Relaxed structures: Fm-3m NaBr(100) on P-4m2 AlGaAs2(100) [zincblende (110)]

4 cells of NaBr(100) on 3 of AlGaAs2(100), with [001] along [001]; the film is strained by +1.8% and −3.7% in the plane and +0.7% along its normal. The learned potential PET-MAD placed the film on the substrate, for up to three pairs of terminations. DFT then relaxed up to 6 Å on each side of the interface, with the rest of the substrate held and the rest of the film rigid, and the same atoms of each slab alone.

The interface (18 Al, 36 As, 28 Br, 18 Ga and 28 Na atoms), relaxed in r2SCAN+rVV10:
128
Lattice="0 5.6719 0 -11.9877 0 0 0 0 57.6" pbc="T T F"
As -9.993 4.082 7.026
As -5.997 4.082 7.026
As -2.001 4.082 7.026
Ga -7.995 5.254 7.718
Ga -3.999 5.254 7.718
Ga -0.003 5.254 7.718
Al -9.99 2.846 9.158
Al -5.994 2.846 9.158
Al -1.998 2.846 9.158
As -7.994 1.431 9.275
As -3.998 1.431 9.275
As -0.002 1.431 9.275
As -9.987 4.216 11.23
As -5.991 4.216 11.23
As -1.995 4.216 11.23
Ga -11.984 5.653 11.273
Ga -7.988 5.653 11.273
Ga -3.992 5.653 11.273
As -7.992 1.421 13.252
As -3.996 1.421 13.252
As 0 1.421 13.252
Al -9.99 2.836 13.252
Al -5.994 2.836 13.252
Al -1.998 2.836 13.252
Ga -7.992 0 15.25
Ga -3.996 0 15.25
Ga 0 0 15.25
As -9.99 4.251 15.25
As -5.994 4.251 15.25
As -1.998 4.251 15.25
As -7.992 1.421 17.248
As -3.996 1.421 17.248
As 0 1.421 17.248
Al -9.99 2.836 17.248
Al -5.994 2.836 17.248
Al -1.998 2.836 17.248
Ga -7.992 0 19.246
Ga -3.996 0 19.246
Ga 0 0 19.246
As -9.99 4.251 19.246
As -5.994 4.251 19.246
As -1.998 4.251 19.246
As -7.992 1.421 21.244
As -3.996 1.421 21.244
As 0 1.421 21.244
Al -9.99 2.836 21.244
Al -5.994 2.836 21.244
Al -1.998 2.836 21.244
Ga -7.992 0 23.241
Ga -3.996 0 23.241
Ga 0 0 23.241
As -9.99 4.251 23.241
As -5.994 4.251 23.241
As -1.998 4.251 23.241
As -3.996 1.41 25.247
As -0.004 1.414 25.241
Al -9.991 2.828 25.226
Al -5.998 2.823 25.223
Al -2 2.842 25.25
As -7.995 1.394 25.268
As -10.018 4.269 27.232
As -5.976 4.26 27.231
Ga -3.969 0.034 27.293
Ga -0.031 0.054 27.294
As -1.996 4.263 27.27
Ga -7.996 5.651 27.305
Al -10.013 2.428 28.794
Al -5.985 2.414 28.788
Al -2.004 2.645 29.097
As -8.001 1.252 29.437
As -3.984 1.251 29.417
As -0.021 1.257 29.428
Br -2.089 3.713 31.488
Na -2.257 0.861 32.24
Na -8.273 0.844 32.534
Na -11.203 3.702 32.679
Br -8.287 3.689 32.655
Na -5.387 3.704 32.725
Br -11.286 0.861 32.922
Br -5.23 0.863 32.859
Br -2.29 0.854 35.555
Na -8.297 3.693 35.612
Na -11.258 0.859 35.726
Br -8.267 0.857 35.701
Na -5.294 0.859 35.699
Br -11.33 3.695 35.705
Br -5.231 3.695 35.693
Na -2.28 3.69 35.779
Br -11.278 0.858 38.651
Na -8.281 0.858 38.651
Br -5.284 0.858 38.651
Na -2.287 0.858 38.651
Na -11.278 3.694 38.651
Br -8.281 3.694 38.651
Na -5.284 3.694 38.651
Br -2.287 3.694 38.651
Na -11.278 0.858 41.616
Br -8.281 0.858 41.616
Na -5.284 0.858 41.616
Br -2.287 0.858 41.616
Br -11.278 3.694 41.616
Na -8.281 3.694 41.616
Br -5.284 3.694 41.616
Na -2.287 3.694 41.616
Br -11.278 0.858 44.581
Na -8.281 0.858 44.581
Br -5.284 0.858 44.581
Na -2.287 0.858 44.581
Na -11.278 3.694 44.581
Br -8.281 3.694 44.581
Na -5.284 3.694 44.581
Br -2.287 3.694 44.581
Br -8.279 0.86 47.527
Br -2.285 0.86 47.527
Br -11.276 3.696 47.527
Br -5.282 3.696 47.527
Na -11.265 0.863 47.564
Na -5.271 0.863 47.564
Na -8.268 3.699 47.564
Na -2.274 3.699 47.564
Na -8.274 0.86 50.436
Na -2.28 0.86 50.436
Na -11.271 3.696 50.436
Na -5.277 3.696 50.436
Br -11.272 0.859 50.575
Br -5.278 0.859 50.575
Br -8.275 3.695 50.575
Br -2.281 3.695 50.575

The strained slab of Fm-3m NaBr(100) alone (28 Br and 28 Na atoms), relaxed in r2SCAN+rVV10:
56
Lattice="0 5.6719 0 -11.9877 0 0 0 0 32" pbc="T T F"
Br -11.282 0.863 7.05
Br -5.286 0.859 7.049
Br -8.284 3.694 7.04
Br -2.29 3.697 7.054
Na -8.286 0.856 7.189
Na -2.289 0.861 7.189
Na -11.283 3.705 7.196
Na -5.286 3.694 7.188
Na -11.284 0.86 10.045
Na -5.286 0.857 10.048
Na -8.279 3.694 10.037
Br -8.287 0.857 10.086
Br -2.294 0.858 10.092
Br -11.283 3.696 10.092
Br -5.296 3.694 10.09
Na -2.293 3.694 10.051
Br -11.286 0.856 13.037
Na -8.29 0.856 13.037
Br -5.292 0.856 13.037
Na -2.296 0.856 13.037
Na -11.286 3.692 13.037
Br -8.29 3.692 13.037
Na -5.292 3.692 13.037
Br -2.296 3.692 13.037
Na -11.286 0.856 16.002
Br -8.29 0.856 16.002
Na -5.292 0.856 16.002
Br -2.296 0.856 16.002
Br -11.286 3.692 16.002
Na -8.29 3.692 16.002
Br -5.292 3.692 16.002
Na -2.296 3.692 16.002
Br -11.286 0.856 18.966
Na -8.29 0.856 18.966
Br -5.292 0.856 18.966
Na -2.296 0.856 18.966
Na -11.286 3.692 18.966
Br -8.29 3.692 18.966
Na -5.292 3.692 18.966
Br -2.296 3.692 18.966
Na -11.273 0.861 21.95
Br -8.287 0.858 21.913
Na -5.279 0.861 21.95
Br -2.293 0.858 21.913
Br -11.284 3.694 21.913
Na -8.276 3.697 21.95
Br -5.29 3.694 21.913
Na -2.283 3.697 21.95
Na -8.283 0.858 24.821
Na -2.289 0.858 24.821
Na -11.28 3.694 24.821
Na -5.286 3.694 24.821
Br -11.28 0.857 24.96
Br -5.287 0.857 24.96
Br -8.283 3.692 24.96
Br -2.289 3.692 24.96

The interface (18 Al, 36 As, 28 Br, 18 Ga and 28 Na atoms), relaxed in r2SCAN+rVV10:
128
Lattice="0 5.6719 0 -11.9877 0 0 0 0 57.6" pbc="T T F"
As -8.001 1.241 7.037
As -4.005 1.241 7.037
As -0.009 1.241 7.037
Al -9.998 2.427 7.694
Al -6.002 2.427 7.694
Al -2.006 2.427 7.694
Ga -7.992 0.022 9.184
Ga -3.996 0.022 9.184
Ga 0 0.022 9.184
As -9.991 4.26 9.276
As -5.995 4.26 9.276
As -1.999 4.26 9.276
As -7.995 1.405 11.25
As -3.999 1.405 11.25
As -0.003 1.405 11.25
Al -9.992 2.828 11.276
Al -5.996 2.828 11.276
Al -2 2.828 11.276
Ga -7.992 0 13.261
Ga -3.996 0 13.261
Ga 0 0 13.261
As -9.99 4.251 13.261
As -5.994 4.251 13.261
As -1.998 4.251 13.261
As -7.992 1.421 15.259
As -3.996 1.421 15.259
As 0 1.421 15.259
Al -9.99 2.836 15.259
Al -5.994 2.836 15.259
Al -1.998 2.836 15.259
Ga -7.992 0 17.257
Ga -3.996 0 17.257
Ga 0 0 17.257
As -9.99 4.251 17.257
As -5.994 4.251 17.257
As -1.998 4.251 17.257
As -7.992 1.421 19.255
As -3.996 1.421 19.255
As 0 1.421 19.255
Al -9.99 2.836 19.255
Al -5.994 2.836 19.255
Al -1.998 2.836 19.255
Ga -7.992 0 21.253
Ga -3.996 0 21.253
Ga 0 0 21.253
As -9.99 4.251 21.253
As -5.994 4.251 21.253
As -1.998 4.251 21.253
As -7.992 1.421 23.251
As -3.996 1.421 23.251
As 0 1.421 23.251
Al -9.99 2.836 23.251
Al -5.994 2.836 23.251
Al -1.998 2.836 23.251
Ga -7.992 0.002 25.247
Ga -3.994 5.656 25.226
Ga -0.002 5.656 25.226
As -9.987 4.24 25.26
As -5.998 4.24 25.26
As -1.999 4.223 25.281
As -11.976 1.433 27.227
As -7.994 1.447 27.248
As -4.012 1.434 27.227
Al -2 2.826 27.331
Al -9.981 2.873 27.313
Al -6.008 2.874 27.314
Ga -11.978 5.265 28.782
Ga -4.011 5.265 28.782
Ga -7.995 5.401 28.958
As -9.987 4.09 29.439
As -6.003 4.092 29.441
As -2.001 4.096 29.447
Br -8.016 0.926 31.654
Na -8.029 3.759 32.382
Br -2.036 0.938 32.624
Na -2.037 3.768 32.626
Na -11.044 0.944 32.682
Na -5.013 0.943 32.683
Br -11.03 3.775 32.878
Br -5.03 3.775 32.887
Na -2.04 0.941 35.588
Br -8.035 3.771 35.553
Br -10.979 0.94 35.687
Na -8.032 0.935 35.745
Br -5.087 0.94 35.69
Na -11.048 3.776 35.706
Na -5.022 3.776 35.711
Br -2.039 3.777 35.703
Na -11.031 0.94 38.641
Br -8.034 0.94 38.641
Na -5.037 0.94 38.641
Br -2.04 0.94 38.641
Br -11.031 3.776 38.641
Na -8.034 3.776 38.641
Br -5.037 3.776 38.641
Na -2.04 3.776 38.641
Br -11.031 0.94 41.605
Na -8.034 0.94 41.605
Br -5.037 0.94 41.605
Na -2.04 0.94 41.605
Na -11.031 3.776 41.605
Br -8.034 3.776 41.605
Na -5.037 3.776 41.605
Br -2.04 3.776 41.605
Na -11.031 0.94 44.57
Br -8.034 0.94 44.57
Na -5.037 0.94 44.57
Br -2.04 0.94 44.57
Br -11.031 3.776 44.57
Na -8.034 3.776 44.57
Br -5.037 3.776 44.57
Na -2.04 3.776 44.57
Br -11.029 0.942 47.516
Br -5.035 0.942 47.516
Br -8.032 3.778 47.516
Br -2.038 3.778 47.516
Na -8.021 0.945 47.553
Na -2.027 0.945 47.553
Na -11.018 3.781 47.553
Na -5.024 3.781 47.553
Na -11.024 0.942 50.425
Na -5.031 0.942 50.425
Na -8.028 3.778 50.425
Na -2.034 3.778 50.425
Br -8.028 0.941 50.564
Br -2.034 0.941 50.564
Br -11.025 3.777 50.564
Br -5.031 3.777 50.564
